Relaxed structures: amorphous Si58B42 at 1.981 g/cm³

A learned potential made each cell by melting and quenching, and DFT then relaxed it at 0 K.

A cell of the glass, at a fixed density (42 B and 58 Si atoms), relaxed in r2SCAN+rVV10:
100
Lattice="12.0415 0 0 0 12.0415 0 0 0 12.0415" pbc="T T T"
Si 7.669 0.36 0.027
B 11.431 3.371 0.045
Si 9.46 7.709 0.026
B 11.628 5.196 0.225
Si 1.142 8.451 0.243
Si 4.052 2.059 0.266
B 9.878 2.661 0.467
B 10.077 5.858 0.556
Si 2.88 4.27 0.757
Si 11.156 9.002 1.226
Si 7.625 8.667 1.289
Si 3.971 6.455 1.508
Si 11.967 0.518 1.637
Si 6.08 1.398 1.572
B 11.182 2.456 1.681
Si 0.552 4.026 1.681
Si 9.212 4.822 2.004
B 11.226 5.591 1.951
B 9.537 2.864 2.136
B 10.901 10.825 2.067
Si 2.081 7.964 2.374
Si 6.126 7.091 2.634
Si 9.01 10.166 2.633
B 10.864 3.772 2.947
Si 11.802 7.324 2.85
Si 7.958 2.098 3.162
Si 5.853 11.734 3.218
Si 7.843 5.707 3.684
Si 1.318 0.215 3.858
Si 11.562 10.795 3.918
Si 7.999 11.915 3.914
Si 2.346 9.963 3.993
B 9.263 8.931 4.193
B 10.734 7.851 4.476
B 8.93 7.141 4.645
Si 4.688 10.255 4.635
Si 5.921 8.189 4.753
Si 10.528 3.494 5.014
Si 8.013 3.654 5.019
B 10.604 9.571 5.096
B 7.906 8.425 5.17
B 10.185 6.77 5.685
B 9.037 9.531 5.841
B 11.221 1.841 6.005
Si 1.116 1.278 6.144
Si 7.996 11.224 6.162
Si 2.568 9.869 6.329
B 8.83 7.625 6.394
Si 11.096 5.308 6.524
Si 10.858 8.376 6.634
Si 5.008 7.066 6.776
Si 5.785 10.616 6.818
B 10.152 1.35 7.077
Si 6.85 3.517 7.242
B 1.851 2.783 7.336
B 9.013 0.195 7.491
Si 4.836 4.804 7.599
Si 2.981 7.977 7.632
Si 1.752 11.6 7.698
B 3.004 3.97 7.801
B 1.048 7.319 7.786
B 0.496 5.719 7.877
B 1.373 4.326 8.074
Si 6.345 8.594 8.066
Si 8.326 7.224 8.295
B 11.884 8.428 8.365
B 10.893 5.785 8.596
Si 10.733 2.507 8.702
Si 5.104 11.872 8.719
Si 2.985 2.206 8.939
Si 7.673 5.033 8.87
B 0.966 2.898 8.951
B 10.472 7.404 9.018
B 3.15 0.257 9.068
Si 6.654 1.686 9.072
Si 0.225 10.303 9.067
B 9.209 11.914 9.094
B 0.103 6.791 9.214
B 2.141 4.139 9.599
Si 9.772 4.44 9.63
Si 5.535 5.159 9.894
Si 3.612 8.583 9.903
Si 5.581 9.866 9.871
B 10.71 11.345 9.87
B 10.152 1.017 10.042
B 8.377 1.033 10.092
B 9.474 8.183 10.052
Si 4.97 2.928 10.279
Si 9.118 10.089 10.331
Si 0.097 2.138 10.661
Si 1.912 9.977 10.747
B 2.462 5.091 10.957
Si 2.533 0.231 11.089
Si 0.843 6.336 11.115
Si 3.951 6.498 11.077
B 11.033 0.281 11.281
B 9.409 1.306 11.606
B 10.149 4.449 11.618
Si 7.14 10.174 11.587
B 0.61 0.473 11.765

A cell of the glass, at a fixed density (42 B and 58 Si atoms), relaxed in r2SCAN+rVV10:
100
Lattice="12.0415 0 0 0 12.0415 0 0 0 12.0415" pbc="T T T"
Si 3.948 9.161 0.095
Si 8.205 11.228 0.164
Si 6.977 7.539 0.502
Si 9.291 2.862 0.612
B 0.121 6.557 0.724
Si 1.675 9.664 0.92
B 5.288 8.034 1.541
Si 3.388 5.31 1.694
B 0.834 7.946 1.684
B 1.52 6.265 1.902
B 11.854 5.695 2.09
Si 10.603 7.422 2.074
Si 4.024 0.538 2.257
Si 7.604 10.682 2.396
B 4.992 6.416 2.461
B 6.757 8.791 2.524
Si 6.914 5.087 2.551
Si 8.17 7.137 2.557
Si 8.484 3.212 2.893
Si 3.34 3.03 2.999
Si 2.514 10.803 2.99
B 1.569 7.47 3.244
B 5.191 8.15 3.254
B 0.067 8.421 3.368
B 0.907 5.728 3.452
Si 6.097 0.072 3.585
B 11.138 5.941 3.622
Si 11.77 10.356 3.696
Si 9.56 11.054 3.699
B 5.613 5.486 3.993
Si 3.205 8.604 3.969
B 10.821 7.581 4.153
B 7.048 8.039 4.167
B 7.178 6.218 4.311
Si 1.594 4.081 4.366
Si 9.899 4.457 4.391
B 0.377 6.95 4.525
Si 7.557 1.763 4.645
B 5.659 7.047 4.678
Si 4.735 3.817 4.779
Si 1.176 11.753 4.768
B 9.899 8.27 5.398
B 8.166 8.66 5.429
B 9.364 9.947 5.419
Si 9.456 0.545 5.492
Si 11.677 3.471 5.505
Si 11.679 1.225 5.796
Si 8.32 5.551 5.821
Si 5.936 11.145 5.766
B 3.273 8.192 6.017
Si 3.03 4.668 6.156
B 4.93 7.437 6.2
Si 6.127 2.702 6.325
B 7.803 10.202 6.32
B 9.094 7.251 6.545
Si 0.405 6.849 6.578
Si 0.765 10.398 6.667
B 3.523 6.53 6.793
Si 4.559 9.55 6.823
B 10.773 9.746 6.784
B 9.309 11.028 6.843
B 10.728 7.879 6.949
B 2.193 7.533 7.327
B 2.409 9.3 7.289
Si 5.169 0.738 7.387
Si 11.938 4.656 7.539
Si 6.679 4.77 7.452
Si 7.693 8.414 7.488
B 5.136 6.401 7.604
B 5.808 8.053 7.702
Si 0.533 0.406 7.823
B 8.148 10.461 8.097
Si 2.099 3.695 8.188
Si 2.733 1.252 8.334
B 9.674 7.388 8.262
B 10.816 8.859 8.411
B 9.99 10.549 8.425
B 3.22 6.831 8.661
B 5.142 9.419 8.831
B 3.38 9.912 8.787
B 2.308 8.479 8.857
Si 6.382 11.169 8.954
Si 10.247 5.598 9.211
Si 9.024 9.023 9.442
Si 5.203 7.309 9.487
Si 7.889 4.453 9.596
Si 0.435 8.595 9.676
Si 11.09 11.83 9.702
Si 2.359 5.414 9.877
B 3.802 8.699 9.96
Si 2.824 11.549 10.021
Si 0.135 6.423 10.699
Si 7.768 2.337 10.908
Si 6.343 5.849 10.937
Si 0.776 10.604 10.899
Si 6.454 0.239 11.028
Si 9.649 0.908 11.33
Si 4.082 5.188 11.492
Si 8.702 8.988 11.72
Si 4.356 11.622 11.943

A cell of the glass, at a fixed density (42 B and 58 Si atoms), relaxed in r2SCAN+rVV10:
100
Lattice="12.0415 0 0 0 12.0415 0 0 0 12.0415" pbc="T T T"
Si 5.473 1.373 0.049
Si 2.033 11.504 0.032
Si 7.624 2.408 0.104
Si 2.59 6.996 0.096
Si 5.978 10.164 0.099
Si 10.664 6.661 0.61
Si 0.344 9.864 0.584
B 3.946 2.685 0.668
Si 4.149 8.747 0.703
Si 8.058 8.997 0.735
Si 10.041 10.623 0.73
B 3.862 4.359 0.976
B 3.732 10.855 0.983
B 5.322 11.724 1.233
Si 1.134 1.274 1.316
Si 11.618 4.546 1.363
Si 8.514 1.876 2.237
Si 3.283 1.744 2.382
Si 1.974 6.844 2.409
B 3.376 9.896 2.419
B 4.178 11.432 2.534
B 3.649 4.757 2.617
Si 5.402 8.109 2.619
Si 1.475 9.183 2.629
Si 9.365 11.768 2.765
Si 10.353 3.184 2.924
B 0.835 5.224 2.89
Si 10.33 7.793 2.935
B 5.837 11.638 2.931
Si 7.894 8.328 3.22
Si 0.17 1.692 3.417
B 1.972 4.116 3.402
Si 6.588 1.387 3.507
Si 4.134 6.44 3.547
B 4.288 0.519 3.786
B 3.439 3.375 3.781
B 4.789 2.207 3.886
Si 4.898 9.976 3.926
Si 7.544 10.63 3.856
B 1.938 2.539 4.147
Si 11.355 5.855 4.146
Si 11.758 9.571 4.163
B 9.813 4.468 4.33
Si 11.073 11.936 4.452
B 5.918 2.123 5.242
B 4.554 3.297 5.226
Si 8.175 4.78 5.382
Si 7.358 7.023 5.398
B 4.044 0.223 5.456
Si 4.985 6.463 5.801
B 4.879 10.76 5.825
Si 2.516 1.771 6.036
B 6.511 3.675 6
B 11.81 9.382 6.124
Si 10.641 4.399 6.3
B 5 4.505 6.331
Si 7.035 10.657 6.265
Si 11.73 6.505 6.422
Si 10.698 0.844 6.758
B 6.68 2.122 6.785
B 3.848 3.35 7.022
B 11.457 2.743 7.121
Si 3.492 7.76 7.079
Si 8.106 0.655 7.166
Si 4.769 1.39 7.173
Si 8.114 8.353 7.22
Si 3.445 10.148 7.237
B 0.899 1.57 7.31
Si 10.559 8.384 7.317
B 5.699 3.494 7.592
Si 0.946 10.234 7.558
Si 1.647 6.478 7.831
B 0.127 0.077 7.99
Si 2.422 4.149 8.426
B 0.694 2.926 8.46
B 10.865 2.901 8.753
Si 4.244 11.74 8.827
Si 0.334 8.232 8.977
B 1.004 1.233 9.063
Si 6.293 4.66 9.173
Si 7.938 6.509 9.212
Si 8.008 0.318 9.472
B 11.399 0.707 9.469
B 9.34 3.191 9.553
B 8.301 4.498 9.626
B 0.042 2.382 10.048
Si 2.645 0.769 10.131
B 10.402 1.972 10.109
B 3.484 4.08 10.245
Si 5.986 11.703 10.36
B 8.812 1.837 10.634
Si 9.94 11.979 10.658
B 5.026 4.676 10.919
B 3.629 2.389 10.995
Si 0.418 7.864 11.385
Si 7.188 4.685 11.454
B 3.478 5.221 11.585
Si 8.376 6.887 11.58
B 2.711 3.659 11.782
Si 0.75 3.105 11.878

A cell of the glass, at a fixed density (42 B and 58 Si atoms), relaxed in r2SCAN+rVV10:
100
Lattice="12.0415 0 0 0 12.0415 0 0 0 12.0415" pbc="T T T"
Si 4.141 2.374 0.172
B 9.154 0.27 0.405
Si 0.075 2.611 0.364
B 7.704 11.364 0.467
B 5.04 0.608 0.671
Si 4.727 7.628 0.692
B 4.643 9.714 0.727
Si 11.177 7.042 0.846
Si 0.282 4.916 1.027
Si 0.183 10.779 0.972
B 8.005 1.679 1.219
B 6.702 0.531 1.255
B 4.022 11.354 1.332
Si 2.137 12.032 1.488
B 5.99 9.144 1.653
Si 10.596 0.085 1.928
Si 0.276 8.702 2.007
Si 8.6 5.124 2.14
Si 3.289 3.024 2.223
B 10.665 5.654 2.243
B 5.314 0.117 2.405
Si 6.983 10.807 2.412
Si 2.099 4.948 2.524
Si 3.586 6.725 2.549
B 6.33 7.694 2.517
B 4.908 10.363 2.483
Si 0.048 1.867 2.612
B 7.65 6.795 2.762
B 2.017 1.466 2.905
Si 8.048 2.794 2.978
B 10.991 4.488 3.286
Si 2.17 8.365 3.378
Si 10.977 7.366 3.528
B 4.596 3.024 3.73
B 5.047 1.202 3.765
B 10.834 2.843 3.904
B 3.307 1.719 4.019
Si 8.709 7.991 4.02
B 6.236 2.554 4.069
Si 5.178 7.265 4.246
Si 4.057 9.526 4.191
Si 9.901 11.988 4.212
Si 8.162 10.365 4.363
B 9.437 1.956 4.482
Si 1.299 4.795 4.778
B 11.378 4.18 4.881
B 5.438 3.969 4.973
Si 0.947 7.155 5.018
B 4.134 0.827 5.29
B 5.977 1.16 5.343
Si 3.321 3.253 5.451
Si 7.797 6.272 5.471
B 10.578 2.854 5.634
B 5.799 5.635 5.576
B 6.558 2.803 5.739
Si 9.76 4.871 5.943
Si 3.467 11.025 6.018
Si 7.046 11.545 6.115
Si 8.519 2.75 6.281
Si 11.101 11.68 6.326
Si 4.941 2.362 6.975
Si 1.132 10.567 6.993
Si 11.637 1.816 7.086
Si 0.714 8.212 7.059
B 5.798 5.799 7.325
Si 5.312 10.778 7.567
Si 8.986 11.448 7.614
Si 8.046 7.164 7.686
Si 9.824 5.717 8.085
B 8.669 2.393 8.284
Si 5.958 4.094 8.512
Si 8.543 9.31 8.561
Si 5.004 0.75 8.743
Si 11.544 7.255 8.822
Si 5.945 6.982 8.934
B 8.83 0.758 9.135
Si 10.473 2.085 9.139
B 9.336 3.988 9.077
Si 6.256 9.296 9.2
B 7.708 3.467 9.298
Si 1.28 11.002 9.356
Si 7.024 1.026 10.042
Si 10.208 8.729 10.154
Si 3.29 11.924 10.213
B 10.423 3.887 10.378
B 8.63 4.042 10.705
Si 11.361 5.719 10.678
B 9.846 0.753 10.756
Si 11.347 10.894 10.778
Si 5.632 3.776 10.981
B 7.431 2.78 11.073
B 10.557 2.426 11.2
Si 6.068 6.156 11.212
B 9.897 7.082 11.382
Si 6.369 9.944 11.531
B 6.304 11.986 11.638
Si 2.074 1.428 11.658
B 8.826 1.939 11.748
B 4.651 11.206 11.696
Si 8.391 5.757 11.812

A cell of the glass, at a fixed density (42 B and 58 Si atoms), relaxed in r2SCAN+rVV10:
100
Lattice="12.0415 0 0 0 12.0415 0 0 0 12.0415" pbc="T T T"
Si 11.312 6.622 0.226
B 2.279 4.981 0.331
B 3.966 5.654 0.369
B 11.391 8.665 0.432
B 2.531 6.729 0.518
B 9.792 9.58 0.474
B 2.835 1.585 0.773
Si 0.792 1.91 0.86
B 1.073 10.888 0.9
Si 2.907 11.639 1.048
B 11.82 0.101 1.122
Si 6.97 11.653 1.111
B 8.96 11.038 1.282
Si 9.308 2.236 1.519
B 0.677 9.226 1.481
Si 6.985 1.954 1.636
B 10.132 0.298 1.686
Si 1.389 3.915 1.872
Si 7.676 6.018 1.92
B 5.012 9.152 1.928
B 11.109 9.358 2.015
Si 5.349 5.33 2.081
Si 1.956 7.833 2.181
B 9.405 9.612 2.339
B 4 10.546 2.319
Si 9.472 4.418 2.422
Si 11.61 5.412 2.448
B 5.718 10.703 2.417
B 0.182 10.793 2.403
Si 3.28 2.502 2.591
B 3.519 8.862 2.748
Si 8.067 8.134 2.932
Si 5.545 3.169 3.031
B 9.407 11.306 2.989
B 6.316 9.139 3.085
B 10.735 10.269 3.33
B 4.824 8.251 3.616
B 4.691 11.378 3.786
Si 0.942 6.55 4.04
Si 1.344 11.541 3.988
B 6.333 10.668 4.05
Si 3.341 0.818 4.242
Si 4.72 6.308 4.2
Si 3.132 9.919 4.376
Si 8.086 11.448 4.602
B 6.001 8.922 4.781
Si 10.946 9.696 5.24
Si 2.763 5.462 5.294
Si 7.597 7.771 5.264
Si 6.18 3.288 5.415
Si 5.085 10.424 5.653
Si 6.348 5.725 5.905
Si 0.276 7.976 5.919
Si 0.182 11.507 5.955
Si 8.794 9.623 6.071
Si 7.475 1.017 6.346
Si 3.999 3.569 6.528
Si 2.357 8.984 6.57
Si 3.527 1.117 6.653
Si 2.949 6.786 7.331
Si 5.532 12.004 7.383
Si 2.008 11.241 7.48
Si 4.797 5.479 7.886
Si 9.224 0.247 8.226
Si 11.588 7.612 8.233
Si 11.675 11.843 8.226
Si 8.658 9.817 8.407
Si 9.378 7.489 9.1
Si 1.411 6.524 9.209
Si 10.961 9.765 9.157
B 5.81 11.112 9.219
B 6.895 9.847 9.484
B 8.299 6.017 9.781
Si 0.717 0.66 10.16
Si 4.866 5.543 10.399
Si 1.603 4.451 10.46
Si 9.135 0.666 10.598
B 6.988 7.075 10.62
Si 6.777 0.183 10.685
B 6.964 5.421 10.701
B 6.765 8.674 10.682
Si 4.559 10.902 10.824
Si 3.048 0.859 10.857
Si 11.987 2.782 10.883
B 8.573 4.775 10.934
Si 2.034 7.991 10.984
B 11.08 9.944 11.2
Si 9.578 2.986 11.251
B 3.522 4.164 11.304
B 9.556 6.219 11.265
Si 8.682 8.198 11.403
B 3.934 7.247 11.493
B 0.06 11.316 11.537
B 1.119 6.156 11.6
Si 5.767 1.972 11.731
B 3.871 2.524 11.661
B 0.715 9.549 11.785
B 7.976 6.114 11.971
Si 5.151 8.782 11.971
B 10.246 11.499 12.021

A cell of the glass, at a fixed density (42 B and 58 Si atoms), relaxed in r2SCAN+rVV10:
100
Lattice="12.0415 0 0 0 12.0415 0 0 0 12.0415" pbc="T T T"
Si 0.878 10.243 0.235
Si 3.722 3.03 0.32
Si 8.977 2.341 0.418
Si 9.708 4.57 0.425
Si 11.751 8.152 0.536
Si 3.793 7.779 0.583
Si 9.374 8.266 0.635
Si 8.461 10.588 0.625
B 11.721 4.595 0.725
Si 5.77 4.134 0.851
B 0.348 6.287 0.853
Si 6.243 9.981 0.86
Si 2.378 5.987 1.132
Si 0.01 0.298 1.346
Si 5.823 7.798 1.716
Si 9.623 0.465 1.84
B 11.058 5.484 1.904
Si 9.27 6.281 2.078
Si 2.837 2.853 2.531
B 6.363 4.687 2.724
Si 0.809 1.836 3.043
Si 9.154 2.596 2.996
Si 11.333 3.711 3.142
B 6.248 6.488 3.248
Si 3.05 5.208 3.263
B 7.843 5.581 3.281
B 5.024 5.293 3.71
B 7.562 3.842 3.761
B 5.814 3.68 4.104
Si 4.333 2.321 4.168
Si 7.538 6.998 4.856
B 8.161 4.973 4.966
B 5.566 6.493 4.959
Si 0.259 7.102 5.133
Si 11.908 4.775 5.236
Si 2.444 6.409 5.35
Si 1.099 1.26 5.403
B 5.271 4.751 5.397
B 6.865 3.858 5.512
Si 3.475 0.667 5.618
Si 4.277 7.842 5.889
B 6.71 5.557 6.017
Si 9.775 4.481 6.063
Si 4.24 10.407 6.088
Si 1.375 3.405 6.55
Si 3.551 4.552 6.572
Si 8.172 8.852 6.56
Si 11.283 0.24 6.688
Si 10.333 9.935 6.94
Si 9.68 2.21 6.98
Si 7.352 2.741 7.239
Si 11.578 7.8 7.282
Si 6.198 10.117 7.44
B 9.039 5.537 7.646
B 7.218 5.852 7.571
Si 4.214 0.973 7.846
B 8.282 7.327 7.963
Si 2.95 10.932 8.08
Si 5.059 8.172 8.163
B 7.848 4.421 8.337
B 10.023 6.785 8.253
B 6.038 1.65 8.396
Si 0.802 11.987 8.515
Si 4.479 4.481 8.832
B 6.618 6.98 8.767
Si 10.498 3.139 9.003
Si 0.818 3.306 8.967
B 6.424 5.197 9.005
Si 0.97 8.263 9.194
B 4.621 2.472 9.275
B 9.408 4.845 9.282
Si 9.902 9.896 9.274
Si 6.487 11.882 9.257
B 9.422 7.936 9.42
Si 3.19 8.997 9.389
B 1.49 1.497 9.629
B 3.149 1.454 9.649
B 7.777 7.638 9.685
Si 0.024 10.29 10.008
B 7.689 4.554 10.098
B 3.141 5.393 10.052
B 10.172 6.451 10.092
B 5.895 1.716 10.223
B 1.559 4.818 10.173
Si 8.599 11.49 10.378
B 7.114 6.258 10.483
Si 10.038 1.387 10.552
Si 0.128 6.501 10.592
B 5.102 0.186 10.87
B 4.266 1.689 10.883
B 8.935 5.472 10.86
B 8.862 7.301 10.935
Si 0.235 0.939 11.087
Si 7.07 2.992 11.265
B 3.703 6.127 11.38
B 2.682 4.623 11.603
Si 3.253 9.807 11.629
B 0.981 4.898 11.842
B 4.915 10.906 11.831
Si 5.735 6.287 11.944
